Relaxed structures from a DFT study of NH3 adsorbed on hydroxylated monoclinic ZrO2(001), with 7.5 bridging OH per nm²

They can include metastable forms and reference structures, such as a clean host or a free molecule. Learned potentials proposed many of the starting structures, and made any amorphous part.

A slab (H19NO72Zr32), relaxed in r2SCAN+rVV10 with the first 36 atoms held:
124
Lattice="10.2553 0 0 0 10.4642 0 0 0 29" pbc="T T F"
H 3.344 1.965 5.001
H 8.471 1.965 5.001
H 3.344 7.197 5
H 8.47 7.197 5.002
O 3.894 1.322 5.456
O 9.021 1.323 5.457
O 3.893 6.554 5.456
O 9.021 6.554 5.457
H 0.603 0.282 5.557
H 5.73 0.278 5.562
H 0.602 5.511 5.561
H 5.73 5.51 5.561
O 4.349 3.903 5.783
O 9.478 3.904 5.783
O 4.349 9.136 5.783
O 9.477 9.136 5.783
O 1.222 0.825 6.076
O 6.349 0.824 6.078
O 1.222 6.057 6.077
O 6.349 6.056 6.077
Zr 3.026 5.014 6.702
Zr 8.153 5.014 6.702
Zr 3.026 10.246 6.702
Zr 8.154 10.246 6.702
Zr 5.121 2.435 6.93
Zr 10.249 2.435 6.93
Zr 5.122 7.667 6.93
Zr 10.249 7.667 6.93
O 1.74 3.493 7.247
O 6.868 3.492 7.246
O 1.74 8.725 7.247
O 6.868 8.724 7.247
O 3.649 1.244 8.036
O 8.777 1.244 8.037
O 3.649 6.476 8.036
O 8.777 6.476 8.037
O 4.067 3.926 8.342
O 9.2 3.925 8.337
O 4.068 9.156 8.337
O 9.197 9.157 8.335
O 0.86 1.64 8.844
O 5.986 1.643 8.848
O 0.861 6.871 8.848
O 5.984 6.877 8.85
Zr 2.492 2.804 9.244
Zr 7.625 2.801 9.238
Zr 2.498 8.032 9.24
Zr 7.626 8.03 9.237
Zr 4.756 0.224 9.674
Zr 9.884 0.222 9.672
Zr 4.757 5.456 9.677
Zr 9.895 5.451 9.681
O 1.319 4.285 10.005
O 6.449 4.298 9.977
O 1.31 9.512 9.992
O 6.44 9.515 9.986
O 3.183 1.34 10.629
O 8.315 1.335 10.623
O 3.184 6.569 10.636
O 8.318 6.566 10.63
O 3.663 3.883 10.933
O 8.794 3.874 10.915
O 3.656 9.107 10.917
O 8.783 9.107 10.914
O 0.403 0.927 11.561
O 5.516 0.911 11.567
O 5.521 6.147 11.578
O 0.402 6.152 11.583
Zr 2.111 5.001 11.904
Zr 7.216 4.983 11.868
Zr 2.092 10.224 11.871
Zr 7.214 10.224 11.865
Zr 4.342 2.427 12.313
Zr 9.49 2.426 12.303
Zr 9.462 7.649 12.307
Zr 4.336 7.651 12.318
O 6.044 3.494 12.63
O 0.902 3.544 12.687
O 0.857 8.793 12.686
O 5.999 8.784 12.685
O 2.762 1.3 13.223
O 7.919 1.287 13.209
O 2.766 6.54 13.245
O 7.871 6.523 13.225
O 3.24 3.996 13.546
O 8.355 3.981 13.492
O 3.2 9.217 13.489
O 8.332 9.212 13.492
O 5.091 1.739 14.314
O 10.212 1.77 14.333
O 5.048 7.035 14.346
O 10.148 7.024 14.333
Zr 6.869 2.74 14.572
Zr 1.723 2.8 14.615
Zr 1.685 8.014 14.603
Zr 6.843 8.014 14.597
Zr 3.801 0.218 14.839
Zr 8.952 0.205 14.845
Zr 8.908 5.446 14.855
Zr 3.806 5.494 14.964
O 5.675 4.38 15.277
O 0.494 4.449 15.395
O 5.635 9.65 15.439
O 0.528 9.678 15.447
O 2.471 1.305 15.787
O 7.604 1.278 15.776
H 6.278 4.973 15.76
H 1.116 5.111 15.777
O 2.284 6.504 15.769
O 7.536 6.521 15.796
H 1.153 10.289 15.885
H 6.263 10.253 15.881
O 2.948 3.87 16.13
O 8.082 3.865 16.073
O 2.994 9.088 16.067
O 8.106 9.095 16.066
H 3.678 8.471 16.339
H 3.483 3.158 16.492
H 8.653 3.22 16.498
H 8.674 8.445 16.487
N 4.667 6.079 17.184
H 5.609 6.464 17.229
H 4.671 5.213 17.713
H 4.021 6.702 17.656

A slab (H19NO72Zr32), relaxed in r2SCAN+rVV10 with the first 36 atoms held:
124
Lattice="10.2553 0 0 0 10.4642 0 0 0 29" pbc="T T F"
H 3.344 1.965 5.001
H 8.471 1.965 5.001
H 3.344 7.197 5
H 8.47 7.197 5.002
O 3.894 1.322 5.456
O 9.021 1.323 5.457
O 3.893 6.554 5.456
O 9.021 6.554 5.457
H 0.603 0.282 5.557
H 5.73 0.278 5.562
H 0.602 5.511 5.561
H 5.73 5.51 5.561
O 4.349 3.903 5.783
O 9.478 3.904 5.783
O 4.349 9.136 5.783
O 9.477 9.136 5.783
O 1.222 0.825 6.076
O 6.349 0.824 6.078
O 1.222 6.057 6.077
O 6.349 6.056 6.077
Zr 3.026 5.014 6.702
Zr 8.153 5.014 6.702
Zr 3.026 10.246 6.702
Zr 8.154 10.246 6.702
Zr 5.121 2.435 6.93
Zr 10.249 2.435 6.93
Zr 5.122 7.667 6.93
Zr 10.249 7.667 6.93
O 1.74 3.493 7.247
O 6.868 3.492 7.246
O 1.74 8.725 7.247
O 6.868 8.724 7.247
O 3.649 1.244 8.036
O 8.777 1.244 8.037
O 3.649 6.476 8.036
O 8.777 6.476 8.037
O 4.067 3.926 8.342
O 9.2 3.925 8.337
O 4.068 9.156 8.337
O 9.197 9.157 8.335
O 0.86 1.64 8.844
O 5.986 1.643 8.848
O 0.861 6.871 8.848
O 5.984 6.877 8.85
Zr 2.493 2.804 9.244
Zr 7.626 2.801 9.238
Zr 2.498 8.032 9.24
Zr 7.626 8.03 9.238
Zr 4.756 0.224 9.674
Zr 9.885 0.222 9.672
Zr 4.757 5.456 9.677
Zr 9.895 5.451 9.681
O 1.319 4.285 10.005
O 6.449 4.297 9.977
O 1.31 9.513 9.992
O 6.44 9.515 9.986
O 3.184 1.34 10.629
O 8.315 1.335 10.623
O 3.184 6.569 10.636
O 8.318 6.566 10.63
O 3.664 3.883 10.934
O 8.794 3.874 10.916
O 3.656 9.107 10.917
O 8.783 9.107 10.914
O 0.403 0.927 11.561
O 5.516 0.912 11.567
O 5.522 6.147 11.578
O 0.402 6.152 11.583
Zr 2.111 5.001 11.904
Zr 7.216 4.983 11.868
Zr 2.092 10.224 11.872
Zr 7.214 10.224 11.865
Zr 4.342 2.427 12.313
Zr 9.49 2.426 12.303
Zr 9.462 7.649 12.307
Zr 4.337 7.651 12.318
O 6.044 3.494 12.631
O 0.902 3.544 12.686
O 0.857 8.793 12.686
O 5.999 8.784 12.685
O 2.762 1.3 13.224
O 7.919 1.287 13.209
O 2.767 6.541 13.245
O 7.871 6.524 13.225
O 3.24 3.996 13.546
O 8.355 3.981 13.492
O 3.2 9.217 13.49
O 8.332 9.212 13.492
O 5.092 1.739 14.314
O 10.212 1.77 14.333
O 5.048 7.035 14.345
O 10.148 7.024 14.333
Zr 6.869 2.741 14.572
Zr 1.724 2.8 14.615
Zr 1.685 8.014 14.603
Zr 6.843 8.014 14.597
Zr 3.801 0.217 14.84
Zr 8.952 0.205 14.845
Zr 8.908 5.446 14.856
Zr 3.806 5.494 14.965
O 5.676 4.381 15.278
O 0.495 4.449 15.394
O 0.529 9.678 15.446
O 5.636 9.65 15.44
O 2.472 1.305 15.787
O 7.603 1.278 15.776
H 6.279 4.974 15.762
H 1.116 5.112 15.776
O 2.284 6.505 15.769
O 7.537 6.522 15.796
H 1.153 10.289 15.885
H 6.265 10.255 15.88
O 2.948 3.871 16.13
O 8.083 3.864 16.073
O 2.993 9.088 16.067
O 8.106 9.096 16.067
H 3.672 8.469 16.346
H 3.483 3.159 16.494
H 8.654 3.219 16.498
H 8.675 8.446 16.487
N 4.665 6.084 17.183
H 5.601 6.485 17.227
H 4.687 5.219 17.712
H 4.009 6.697 17.654

A slab (H19NO72Zr32), relaxed in r2SCAN+rVV10 with the first 36 atoms held:
124
Lattice="10.2553 0 0 0 10.4642 0 0 0 29" pbc="T T F"
H 3.344 1.965 5.001
H 8.471 1.965 5.001
H 3.344 7.197 5
H 8.47 7.197 5.002
O 3.894 1.322 5.456
O 9.021 1.323 5.457
O 3.893 6.554 5.456
O 9.021 6.554 5.457
H 0.603 0.282 5.557
H 5.73 0.278 5.562
H 0.602 5.511 5.561
H 5.73 5.51 5.561
O 4.349 3.903 5.783
O 9.478 3.904 5.783
O 4.349 9.136 5.783
O 9.477 9.136 5.783
O 1.222 0.825 6.076
O 6.349 0.824 6.078
O 1.222 6.057 6.077
O 6.349 6.056 6.077
Zr 3.026 5.014 6.702
Zr 8.153 5.014 6.702
Zr 3.026 10.246 6.702
Zr 8.154 10.246 6.702
Zr 5.121 2.435 6.93
Zr 10.249 2.435 6.93
Zr 5.122 7.667 6.93
Zr 10.249 7.667 6.93
O 1.74 3.493 7.247
O 6.868 3.492 7.246
O 1.74 8.725 7.247
O 6.868 8.724 7.247
O 3.649 1.244 8.036
O 8.777 1.244 8.037
O 3.649 6.476 8.036
O 8.777 6.476 8.037
O 4.073 3.925 8.337
O 9.194 3.926 8.342
O 4.07 9.156 8.335
O 9.196 9.156 8.337
O 0.859 1.642 8.847
O 5.987 1.64 8.845
O 0.856 6.876 8.85
O 5.989 6.871 8.848
Zr 2.498 2.801 9.238
Zr 7.62 2.803 9.244
Zr 2.498 8.029 9.237
Zr 7.625 8.032 9.241
Zr 4.757 0.222 9.672
Zr 9.884 0.223 9.674
Zr 4.767 5.451 9.681
Zr 9.885 5.456 9.678
O 1.321 4.297 9.977
O 6.447 4.285 10.005
O 1.312 9.515 9.986
O 6.438 9.513 9.992
O 3.187 1.335 10.623
O 8.311 1.34 10.629
O 3.19 6.565 10.63
O 8.312 6.569 10.636
O 3.666 3.874 10.915
O 8.791 3.883 10.933
O 3.655 9.107 10.914
O 8.784 9.107 10.918
O 0.389 0.911 11.567
O 5.53 0.926 11.561
O 0.394 6.146 11.578
O 5.53 6.151 11.583
Zr 2.089 4.983 11.868
Zr 7.239 5 11.903
Zr 2.087 10.223 11.865
Zr 7.219 10.224 11.871
Zr 4.362 2.426 12.303
Zr 9.47 2.426 12.313
Zr 4.335 7.648 12.307
Zr 9.465 7.651 12.318
O 0.916 3.494 12.632
O 6.03 3.543 12.686
O 0.872 8.783 12.685
O 5.985 8.792 12.685
O 2.792 1.286 13.209
O 7.89 1.299 13.223
O 2.744 6.522 13.225
O 7.894 6.54 13.245
O 3.228 3.98 13.492
O 8.368 3.995 13.545
O 3.204 9.211 13.492
O 8.328 9.217 13.489
O 10.219 1.739 14.315
O 5.084 1.769 14.333
O 5.021 7.023 14.333
O 10.176 7.034 14.347
Zr 1.742 2.74 14.572
Zr 6.851 2.798 14.615
Zr 1.716 8.013 14.598
Zr 6.814 8.013 14.603
Zr 3.825 0.204 14.845
Zr 8.93 0.216 14.84
Zr 3.781 5.445 14.855
Zr 8.934 5.493 14.964
O 0.549 4.38 15.279
O 5.623 4.448 15.393
O 0.509 9.65 15.439
O 5.657 9.677 15.446
O 2.476 1.277 15.775
O 7.599 1.303 15.787
H 1.151 4.973 15.764
H 6.245 5.111 15.774
O 2.41 6.521 15.796
O 7.411 6.502 15.768
H 1.138 10.254 15.88
H 6.281 10.289 15.883
O 2.956 3.864 16.073
O 8.077 3.869 16.129
O 2.979 9.095 16.067
O 8.123 9.085 16.066
H 8.806 8.468 16.34
H 3.529 3.219 16.497
H 8.616 3.158 16.489
H 3.548 8.445 16.487
N 9.785 6.077 17.187
H 0.459 6.49 17.239
H 9.814 5.211 17.715
H 9.116 6.679 17.655
